Relaxed point defects in SiC (P63mc)

Each is one defect in a periodic cell, named by the atoms that it adds and removes. Nearby atoms may have rearranged, and its site needn't be the most stable one. Unless it was free, the lattice is the bulk crystal's, which may come from another functional.

Y in place of one Si atom (C54Si53Y, charge -1), relaxed in r2SCAN:
108
Lattice="9.2355 0 0 4.6177 7.9982 0 0 0 15.1058" pbc="T T T"
Si 1.592 2.693 0.026
Si 7.642 2.687 0.017
Si 9.232 5.322 0.008
Si 4.612 7.935 0.015
Si 7.69 7.994 0.008
Si 10.772 7.993 0.006
C 9.237 1.776 0.582
C 4.616 4.44 0.618
C 9.233 7.105 0.633
C 3.094 1.764 0.661
C 6.142 1.763 0.658
C 7.694 4.455 0.656
C 10.774 4.459 0.661
C 6.168 7.098 0.656
C 12.297 7.1 0.658
Si 3.088 1.773 2.524
Si 6.154 1.773 2.523
Si 9.24 1.778 2.487
Si 4.62 4.443 2.507
Si 7.699 4.45 2.523
Si 10.777 4.452 2.525
Si 6.165 7.106 2.522
Si 9.237 7.109 2.519
Si 12.31 7.107 2.523
C 1.543 0.892 3.138
C 7.704 0.893 3.137
C 3.085 3.558 3.144
C 6.16 3.557 3.143
C 9.24 3.554 3.138
C 4.622 6.22 3.143
C 4.623 0.888 3.154
C 7.702 6.223 3.153
C 10.778 6.224 3.154
Si 1.547 0.893 5.022
Si 4.626 0.89 5.026
Si 7.704 0.893 5.021
Si 3.089 3.56 5.027
Si 6.162 3.56 5.027
Si 9.242 3.56 5.022
Si 4.625 6.222 5.027
Si 7.706 6.226 5.026
Si 10.78 6.227 5.026
C 0.01 0.005 5.64
C 3.094 0.003 5.64
C 6.163 0.004 5.641
C 1.551 2.674 5.64
C 7.704 2.674 5.64
C 9.246 5.345 5.64
C 4.628 2.671 5.655
C 3.087 5.34 5.656
C 6.168 5.339 5.655
Si 0.006 0.002 7.531
Si 1.546 2.67 7.531
Si 4.624 2.668 7.55
Si 7.701 2.669 7.531
Si 9.241 5.344 7.527
Si 7.71 7.996 7.527
Si 10.773 7.997 7.528
Si 3.084 5.336 7.551
Si 6.163 5.336 7.55
C 1.566 0.876 8.121
C 7.678 0.877 8.123
C 9.238 3.583 8.12
C 4.621 0.886 8.173
C 3.081 3.555 8.178
C 6.162 3.555 8.177
C 4.621 6.224 8.177
C 7.702 6.223 8.174
C 10.775 6.223 8.174
Si 1.537 0.887 10.003
Si 7.699 0.888 10.006
Si 9.235 3.55 10.003
Si 4.619 0.886 10.071
Si 6.16 3.549 10.073
Si 3.076 3.551 10.073
Si 4.617 6.223 10.073
Si 7.695 6.218 10.071
Si 10.776 6.219 10.072
C 9.233 1.773 10.382
C 3.069 1.769 10.69
C 6.162 1.768 10.69
C 4.616 4.44 10.694
C 7.701 4.433 10.69
C 10.765 4.434 10.691
C 6.153 7.115 10.69
C 9.232 7.104 10.698
C 12.312 7.115 10.691
Si 3.106 1.787 12.597
Si 6.132 1.785 12.598
Y 9.257 1.79 12.623
Si 4.616 4.438 12.593
Si 7.661 4.447 12.599
Si 10.802 4.456 12.598
Si 6.146 7.074 12.6
Si 9.229 7.101 12.594
Si 12.312 7.079 12.599
C 4.617 2.649 13.201
C 6.16 5.331 13.201
C 9.229 5.312 13.215
C 12.303 5.334 13.201
C 7.682 7.994 13.215
C 10.766 7.989 13.215
C 1.805 2.814 13.34
C 7.435 2.797 13.33
C 4.605 7.701 13.329
Si 4.617 2.653 15.095
Si 6.158 5.33 15.095
Si 12.306 5.332 15.095

Y in place of one Si atom (C54Si53Y, charge +1), loosely relaxed in r2SCAN:
108
Lattice="9.2355 0 0 4.6177 7.9982 0 0 0 15.1058" pbc="T T T"
Si 4.619 2.664 0.043
Si 6.145 5.347 0.014
Si 9.231 5.312 0.027
Si 12.319 5.35 0.017
Si 7.695 7.983 0.019
Si 10.765 7.982 0.018
Si 1.645 2.708 0.087
Si 7.593 2.705 0.073
C 9.24 1.809 0.523
C 4.616 4.447 0.639
C 6.158 7.115 0.65
C 9.233 7.094 0.637
C 3.111 1.751 0.681
C 6.129 1.753 0.679
C 7.681 4.464 0.661
C 10.787 4.468 0.665
C 12.306 7.117 0.656
Si 9.24 1.792 2.505
Si 4.62 4.447 2.536
Si 7.692 4.455 2.547
Si 6.159 7.112 2.534
Si 9.236 7.104 2.536
Si 12.315 7.112 2.537
Si 3.092 1.769 2.56
Si 6.15 1.77 2.557
Si 10.783 4.456 2.55
C 1.537 0.898 3.136
C 7.71 0.899 3.135
C 9.24 3.562 3.139
C 4.622 6.225 3.149
C 4.623 0.88 3.169
C 3.086 3.556 3.155
C 6.159 3.556 3.154
C 7.697 6.227 3.157
C 10.781 6.228 3.158
Si 1.541 0.893 5.035
Si 4.625 0.885 5.048
Si 7.709 0.893 5.034
Si 3.088 3.557 5.044
Si 6.161 3.557 5.044
Si 9.242 3.557 5.036
Si 4.624 6.222 5.04
Si 7.7 6.224 5.041
Si 10.783 6.225 5.041
C 3.085 0.003 5.65
C 6.171 0.004 5.65
C 9.245 5.341 5.648
C 0.01 0.003 5.652
C 1.549 2.672 5.651
C 4.628 2.667 5.662
C 7.706 2.671 5.652
C 3.089 5.335 5.661
C 6.165 5.335 5.661
Si 1.544 2.663 7.541
Si 7.701 2.662 7.542
Si 9.24 5.335 7.536
Si 4.623 7.996 7.543
Si 7.699 7.991 7.536
Si 10.783 7.992 7.536
Si 4.623 2.659 7.55
Si 3.084 5.329 7.551
Si 6.159 5.328 7.552
C 9.237 3.566 8.15
C 1.553 0.878 8.154
C 4.621 0.872 8.165
C 7.689 0.878 8.157
C 3.083 3.547 8.181
C 6.158 3.546 8.182
C 4.619 6.216 8.182
C 7.698 6.214 8.175
C 10.776 6.215 8.174
Si 1.522 0.879 10.036
Si 4.619 0.855 10.036
Si 7.713 0.88 10.041
Si 9.233 3.536 10.024
Si 3.087 3.541 10.059
Si 6.147 3.538 10.062
Si 4.614 6.217 10.065
Si 7.687 6.212 10.053
Si 10.778 6.213 10.052
C 9.233 1.77 10.538
C 6.142 1.748 10.679
C 3.089 1.75 10.674
C 4.614 4.433 10.703
C 7.686 4.425 10.689
C 10.776 4.427 10.686
C 6.151 7.102 10.691
C 9.23 7.079 10.696
C 12.306 7.1 10.693
Si 3.159 1.692 12.526
Si 6.084 1.689 12.537
Si 10.841 4.502 12.548
Si 4.612 4.466 12.583
Si 7.61 4.491 12.554
Si 6.127 7.118 12.573
Si 9.226 7.054 12.579
Si 12.315 7.117 12.576
Y 9.258 2.036 12.821
C 9.227 5.235 13.221
C 6.133 5.363 13.222
C 12.325 5.357 13.226
C 7.698 7.964 13.218
C 10.743 7.952 13.219
C 4.613 2.691 13.253
C 2.007 2.829 13.327
C 7.255 2.8 13.324
C 4.588 7.836 13.273
Si 4.61 7.949 15.103

Y in place of one Si atom (C54Si53Y, charge +3), relaxed in r2SCAN:
108
Lattice="9.2355 0 0 4.6177 7.9982 0 0 0 15.1058" pbc="T T T"
Y 4.6 7.684 0.164
C 3.102 1.809 0.622
C 6.142 1.801 0.62
C 7.726 4.405 0.648
C 4.617 4.516 0.617
C 9.248 1.911 0.695
C 10.742 4.409 0.65
C 6.59 6.957 0.748
C 9.228 7.068 0.661
C 11.856 6.947 0.753
Si 3.099 1.791 2.514
Si 6.154 1.789 2.513
Si 9.249 1.798 2.543
Si 7.715 4.428 2.54
Si 10.772 4.428 2.541
Si 4.625 4.46 2.513
Si 6.244 7.111 2.605
Si 9.241 7.108 2.554
Si 12.243 7.11 2.611
C 1.566 0.902 3.147
C 4.63 0.894 3.142
C 7.697 0.902 3.142
C 3.096 3.57 3.138
C 6.161 3.569 3.139
C 4.627 6.257 3.103
C 9.245 3.562 3.187
C 7.744 6.194 3.204
C 10.745 6.195 3.202
Si 1.567 0.91 5.041
Si 4.64 0.906 5.033
Si 7.714 0.911 5.041
Si 3.105 3.572 5.029
Si 6.175 3.572 5.031
Si 4.641 6.25 5.033
Si 9.259 3.57 5.059
Si 7.73 6.226 5.078
Si 10.787 6.227 5.078
C 0.023 0.025 5.654
C 3.104 0.017 5.658
C 6.178 0.017 5.661
C 1.568 2.685 5.658
C 4.639 2.682 5.654
C 7.712 2.685 5.661
C 9.261 5.339 5.694
C 3.108 5.35 5.653
C 6.172 5.351 5.655
Si 0.007 0.011 7.546
Si 3.087 0.011 7.545
Si 6.162 0.012 7.55
Si 1.552 2.675 7.545
Si 4.625 2.675 7.543
Si 7.7 2.676 7.549
Si 3.092 5.34 7.545
Si 6.161 5.342 7.546
Si 9.243 5.335 7.563
C 1.554 0.902 8.17
C 4.63 0.903 8.179
C 7.707 0.904 8.177
C 3.092 3.57 8.177
C 6.166 3.57 8.18
C 9.249 3.566 8.176
C 4.63 6.236 8.176
C 7.711 6.231 8.17
C 10.794 6.235 8.18
Si 7.7 6.221 10.049
Si 1.535 0.897 10.052
Si 4.612 0.895 10.06
Si 7.687 0.898 10.061
Si 3.075 3.561 10.059
Si 6.152 3.562 10.062
Si 9.232 3.562 10.055
Si 4.614 6.225 10.058
Si 10.761 6.218 10.058
C 3.077 1.787 10.684
C 6.152 1.787 10.688
C 9.234 1.796 10.659
C 4.614 4.456 10.692
C 7.696 4.45 10.687
C 10.772 4.452 10.689
C 6.17 7.109 10.653
C 9.235 7.113 10.682
C 12.303 7.114 10.671
Si 6.158 7.112 12.536
Si 3.065 1.793 12.561
Si 6.142 1.794 12.565
Si 9.219 1.783 12.554
Si 7.694 4.44 12.567
Si 10.752 4.438 12.569
Si 4.607 4.45 12.57
Si 9.219 7.106 12.559
Si 12.276 7.11 12.55
C 13.837 7.995 12.997
C 3.073 0.01 13.189
C 6.126 0.011 13.189
C 4.603 2.679 13.198
C 7.686 2.665 13.2
C 10.76 2.665 13.202
C 6.154 5.337 13.202
C 9.224 5.332 13.206
C 12.294 5.336 13.204
Si 3.149 0.065 15.054
Si 6.063 0.062 15.052
Si 1.531 2.641 15.09
Si 7.706 2.638 15.088
Si 4.617 2.706 15.08
Si 6.234 5.26 15.075
Si 9.232 5.302 15.091
Si 12.234 5.255 15.075

Y in place of one Si atom (C54Si53Y, atomic moments summing to 0.7 μB), relaxed in r2SCAN:
108
Lattice="9.2355 0 0 4.6177 7.9982 0 0 0 15.1058" pbc="T T T"
Si 4.627 2.652 0.004
Si 7.628 2.688 0.023
Si 3.082 5.337 0.001
Si 9.232 5.318 0.011
Si 4.613 7.929 0.005
Si 7.693 7.986 0.009
Si 10.771 7.986 0.003
Si 1.62 2.699 0.072
C 9.246 1.782 0.548
C 4.621 4.437 0.621
C 7.694 4.45 0.65
C 6.166 7.098 0.647
C 9.235 7.099 0.629
C 3.109 1.756 0.665
C 6.147 1.755 0.66
C 10.782 4.465 0.66
C 12.302 7.104 0.653
Si 3.095 1.767 2.538
Si 6.156 1.768 2.531
Si 9.244 1.778 2.491
Si 4.623 4.439 2.514
Si 7.699 4.446 2.526
Si 10.782 4.452 2.535
Si 6.165 7.102 2.523
Si 9.238 7.103 2.522
Si 12.314 7.104 2.526
C 1.544 0.888 3.131
C 7.71 0.891 3.13
C 3.088 3.553 3.144
C 6.162 3.553 3.142
C 9.243 3.553 3.132
C 4.624 6.217 3.141
C 7.703 6.219 3.15
C 4.628 0.88 3.156
C 10.78 6.223 3.153
Si 1.546 0.888 5.023
Si 4.627 0.884 5.032
Si 7.708 0.889 5.023
Si 3.09 3.555 5.03
Si 6.162 3.554 5.03
Si 9.243 3.553 5.024
Si 4.626 6.217 5.029
Si 7.704 6.22 5.029
Si 10.782 6.222 5.03
C 0.012 -0.001 5.641
C 6.168 0.001 5.641
C 1.552 2.668 5.64
C 7.706 2.668 5.641
C 9.246 5.337 5.639
C 7.709 7.997 5.64
C 4.629 2.665 5.655
C 3.089 5.333 5.653
C 6.167 5.333 5.653
Si 1.544 2.662 7.531
Si 4.624 2.661 7.547
Si 7.701 2.661 7.532
Si 3.084 5.329 7.546
Si 6.162 5.328 7.547
Si 9.24 5.333 7.527
Si 4.622 7.994 7.533
Si 7.705 7.99 7.528
Si 10.778 7.992 7.528
C 1.559 0.873 8.133
C 7.683 0.873 8.137
C 9.238 3.568 8.132
C 4.62 0.876 8.166
C 3.08 3.547 8.174
C 6.161 3.547 8.176
C 4.62 6.215 8.175
C 7.7 6.214 8.169
C 10.774 6.215 8.168
Si 1.527 0.877 10.015
Si 7.701 0.881 10.023
Si 9.229 3.536 10.012
Si 4.617 0.872 10.052
Si 3.081 3.544 10.061
Si 6.154 3.539 10.064
Si 4.613 6.215 10.064
Si 7.691 6.21 10.057
Si 10.772 6.213 10.054
C 9.23 1.764 10.466
C 3.072 1.759 10.68
C 6.152 1.756 10.684
C 4.614 4.432 10.694
C 7.694 4.426 10.684
C 10.767 4.426 10.681
C 6.152 7.102 10.684
C 9.228 7.093 10.691
C 12.304 7.101 10.685
Si 3.147 1.745 12.559
Si 6.118 1.75 12.572
Si 4.621 4.441 12.584
Si 7.649 4.45 12.574
Si 10.807 4.498 12.561
Si 6.138 7.076 12.578
Si 9.225 7.086 12.58
Si 12.303 7.087 12.578
Y 9.309 1.872 12.724
C 4.617 2.658 13.215
C 3.08 5.333 13.212
C 6.157 5.334 13.204
C 9.226 5.289 13.212
C 7.679 7.982 13.212
C 10.755 7.973 13.209
C 7.395 2.781 13.311
C 4.589 7.736 13.295
C 1.931 2.863 13.352
Si 6.158 5.329 15.098

Y in place of one Si atom (C54Si53Y, charge +2, atomic moments summing to 2.1 μB), loosely relaxed in r2SCAN:
108
Lattice="9.2355 0 0 4.6177 7.9982 0 0 0 15.1058" pbc="T T T"
C 3.083 1.779 0.63
C 6.16 1.776 0.632
C 4.619 4.448 0.631
C 9.241 2.075 0.744
C 10.757 4.446 0.658
C 7.714 4.451 0.66
C 6.423 6.965 0.744
C 9.231 7.093 0.658
C 12.018 6.941 0.76
Si 3.089 1.784 2.528
Si 6.157 1.781 2.531
Si 4.621 4.444 2.531
Si 9.243 1.815 2.592
Si 7.702 4.447 2.557
Si 10.777 4.447 2.555
Si 6.195 7.097 2.592
Si 9.239 7.11 2.554
Si 12.284 7.093 2.604
C 1.551 0.896 3.149
C 4.624 0.894 3.148
C 7.702 0.894 3.147
C 3.085 3.559 3.148
C 6.161 3.559 3.147
C 4.625 6.226 3.147
C 9.24 3.587 3.195
C 7.725 6.21 3.196
C 10.754 6.209 3.201
Si 1.551 0.897 5.05
Si 4.628 0.898 5.043
Si 3.09 3.562 5.044
Si 6.163 3.56 5.043
Si 7.703 0.898 5.051
Si 9.244 3.571 5.074
Si 4.628 6.226 5.051
Si 7.713 6.223 5.075
Si 10.778 6.224 5.078
C 0.011 0.009 5.652
C 3.092 0.011 5.659
C 6.168 0.012 5.661
C 1.553 2.676 5.658
C 4.629 2.675 5.658
C 7.705 2.677 5.659
C 3.091 5.34 5.661
C 6.168 5.339 5.659
C 9.247 5.341 5.689
Si 0.009 0.007 7.543
Si 3.09 0.008 7.548
Si 6.162 0.009 7.55
Si 1.551 2.675 7.547
Si 7.701 2.675 7.548
Si 3.088 5.334 7.549
Si 6.166 5.335 7.548
Si 4.626 2.673 7.551
Si 9.246 5.339 7.559
C 1.547 0.895 8.163
C 4.624 0.894 8.179
C 7.703 0.895 8.163
C 3.085 3.559 8.18
C 6.164 3.56 8.179
C 9.243 3.56 8.174
C 4.625 6.225 8.163
C 7.704 6.226 8.173
C 10.782 6.226 8.172
Si 1.554 0.897 10.035
Si 7.69 0.899 10.035
Si 9.239 3.575 10.046
Si 4.623 6.21 10.035
Si 7.715 6.214 10.045
Si 10.766 6.216 10.045
Si 4.622 0.892 10.059
Si 3.084 3.557 10.059
Si 6.16 3.557 10.058
C 9.238 1.787 10.638
C 6.167 7.105 10.638
C 12.308 7.106 10.634
C 3.079 1.777 10.69
C 6.16 1.778 10.692
C 4.62 4.445 10.693
C 7.698 4.444 10.692
C 10.777 4.444 10.692
C 9.237 7.109 10.692
Si 9.238 1.849 12.506
Si 6.222 7.075 12.506
Si 12.253 7.074 12.5
Si 3.083 1.778 12.566
Si 6.151 1.78 12.568
Si 4.618 4.435 12.569
Si 7.705 4.447 12.571
Si 10.768 4.446 12.572
Si 9.237 7.101 12.572
C 4.618 7.996 12.798
C 1.539 2.662 13.21
C 4.614 2.662 13.209
C 7.693 2.661 13.208
C 3.079 5.33 13.213
C 6.154 5.329 13.209
C 9.233 5.329 13.216
C 7.695 7.996 13.211
C 10.774 7.997 13.213
Si 3.122 0.007 15.102
Si 6.094 0.006 15.102
Si 1.568 2.697 15.101
Si 4.618 2.665 15.096
Si 7.665 2.703 15.099
Si 3.051 5.273 15.102
Si 6.178 5.283 15.1
Si 9.235 5.332 15.104
Y 13.815 7.966 15.064
